Relaxed surfaces of Ti2OAs2Cs (P4/mmm)

Miller indices refer to the conventional cell with roughly a = 4.0 Å, c = 8.5 Å. A slab's termination, or an adsorbate's site, needn't be the most stable one. Unless it was free, the lattice is the bulk crystal's, which may come from another functional.

A (001) slab (8 As, 4 Cs, 4 O and 8 Ti atoms, net moment 1 μB), relaxed in RPBE:
24
Lattice="5.789 0 0 0 5.789 0 0 0 33.4587" pbc="T T F"
Cs 0 0 8.593
As 2.894 0 10.683
As 0 2.894 10.683
O 0 0 12.464
Ti 1.45 1.45 12.468
Ti 4.339 1.45 12.468
O 2.894 2.894 12.473
Ti 1.45 4.339 12.468
Ti 4.339 4.339 12.468
As 2.894 0 14.234
As 0 2.894 14.234
Cs 0 0 16.731
Cs 2.894 2.894 16.727
As 2.894 0 19.224
As 0 2.894 19.224
O 0 0 20.986
Ti 1.445 1.445 20.991
Ti 4.344 1.445 20.991
O 2.894 2.894 20.995
Ti 1.445 4.344 20.991
Ti 4.344 4.344 20.991
As 2.894 0 22.776
As 0 2.894 22.776
Cs 2.894 2.894 24.866

A (001) slab with CO added as an adsorbate (16 As, 1 C, 8 Cs, 9 O and 16 Ti atoms, net moment 0.8 μB), relaxed in RPBE with the first 26 atoms held:
50
Lattice="5.789 5.789 0 -5.789 5.789 0 0 0 33.4587" pbc="T T F"
Cs 0 0 7.342
Cs 0 5.789 7.342
As 0 2.894 9.432
As -2.894 5.789 9.432
As 2.894 5.789 9.432
As 0 8.683 9.432
O 0 0 11.213
Ti -1.45 1.45 11.217
Ti 1.45 1.45 11.217
O -2.894 2.894 11.222
O 2.894 2.894 11.222
Ti -4.339 4.339 11.217
Ti -1.45 4.339 11.217
Ti 1.45 4.339 11.217
Ti 4.339 4.339 11.217
O 0 5.789 11.213
Ti -1.45 7.239 11.217
Ti 1.45 7.239 11.217
As 0 2.894 12.984
As -2.894 5.789 12.984
As 2.894 5.789 12.984
As 0 8.683 12.984
Cs 0 0 15.482
Cs -2.894 2.894 15.477
Cs 2.894 2.894 15.477
Cs 0 5.789 15.482
As 0.047 2.895 17.987
As 2.894 5.742 17.987
As -2.894 5.836 17.987
As -0.047 8.684 17.987
O -2.894 2.895 19.648
O 0 0 19.746
Ti -1.446 1.446 19.659
Ti -4.343 4.344 19.659
Ti -1.446 4.344 19.659
O 0 5.789 19.746
Ti 1.446 7.235 19.659
Ti 1.444 4.345 19.85
Ti 4.345 4.345 19.85
Ti 1.444 1.444 19.85
O 2.894 2.895 19.864
Ti -1.444 7.233 19.85
As -0.046 2.895 21.526
As -2.894 5.743 21.526
As 2.894 5.836 21.526
As 0.046 8.684 21.526
Cs -2.894 2.894 23.668
Cs 2.894 2.897 23.691
C 2.894 3.086 27.546
O 2.894 3.164 28.693

A (001) slab with CO added as an adsorbate (16 As, 1 C, 8 Cs, 9 O and 16 Ti atoms, net moment 0.6 μB), relaxed in RPBE with the first 26 atoms held:
50
Lattice="5.789 5.789 0 -5.789 5.789 0 0 0 33.4587" pbc="T T F"
Cs 0 0 7.342
Cs 0 5.789 7.342
As 0 2.894 9.432
As -2.894 5.789 9.432
As 2.894 5.789 9.432
As 0 8.683 9.432
O 0 0 11.213
Ti -1.45 1.45 11.217
Ti 1.45 1.45 11.217
O -2.894 2.894 11.222
O 2.894 2.894 11.222
Ti -4.339 4.339 11.217
Ti -1.45 4.339 11.217
Ti 1.45 4.339 11.217
Ti 4.339 4.339 11.217
O 0 5.789 11.213
Ti -1.45 7.239 11.217
Ti 1.45 7.239 11.217
As 0 2.894 12.984
As -2.894 5.789 12.984
As 2.894 5.789 12.984
As 0 8.683 12.984
Cs 0 0 15.482
Cs -2.894 2.894 15.477
Cs 2.894 2.894 15.477
Cs 0 5.789 15.482
As 0 2.894 17.989
As -2.895 5.789 17.989
As 2.894 5.789 17.988
As -0.001 8.682 17.988
O 0 0 19.781
Ti -1.296 1.593 19.787
O 2.894 2.894 19.793
Ti 1.296 4.195 19.79
Ti -1.595 4.492 19.788
Ti 4.194 4.492 19.788
O 0 5.789 19.782
Ti -4.195 7.085 19.79
Ti 1.594 7.085 19.789
Ti -1.297 7.382 19.79
O 2.894 8.683 19.791
Ti 1.295 9.983 19.787
As -0.002 2.895 21.592
As -2.894 5.788 21.593
As 2.894 5.787 21.591
As 0 8.684 21.592
Cs 2.891 8.678 23.722
Cs 2.894 2.898 23.755
C 4.994 5.294 26.011
O -0.143 0.441 26.173

A (001) slab (16 As, 8 Cs, 8 O and 16 Ti atoms, net moment 0.8 μB), relaxed in RPBE with the first 26 atoms held:
48
Lattice="5.789 5.789 0 -5.789 5.789 0 0 0 33.4587" pbc="T T F"
Cs 0 0 7.342
Cs 0 5.789 7.342
As 0 2.894 9.432
As -2.894 5.789 9.432
As 2.894 5.789 9.432
As 0 8.683 9.432
O 0 0 11.213
Ti -1.45 1.45 11.217
Ti 1.45 1.45 11.217
O -2.894 2.894 11.222
O 2.894 2.894 11.222
Ti -4.339 4.339 11.217
Ti -1.45 4.339 11.217
Ti 1.45 4.339 11.217
Ti 4.339 4.339 11.217
O 0 5.789 11.213
Ti -1.45 7.239 11.217
Ti 1.45 7.239 11.217
As 0 2.894 12.984
As -2.894 5.789 12.984
As 2.894 5.789 12.984
As 0 8.683 12.984
Cs 0 0 15.482
Cs -2.894 2.894 15.477
Cs 2.894 2.894 15.477
Cs 0 5.789 15.482
As -0.003 2.889 17.989
As -2.899 5.782 17.989
As 2.891 5.787 17.989
As -0.005 8.678 17.989
Ti -1.303 1.586 19.784
O 2.89 2.89 19.788
Ti 1.295 4.194 19.785
Ti -1.595 4.485 19.786
Ti 4.194 4.485 19.784
O -0.005 5.784 19.779
O 5.784 5.784 19.779
Ti -4.203 7.084 19.784
Ti 1.586 7.084 19.785
Ti -1.304 7.374 19.785
O 2.89 8.679 19.79
Ti 1.294 9.983 19.785
As -0.005 2.89 21.592
As -2.9 5.785 21.593
As 2.89 5.784 21.592
As -0.005 8.679 21.592
Cs 2.889 2.89 23.676
Cs 2.889 8.679 23.675
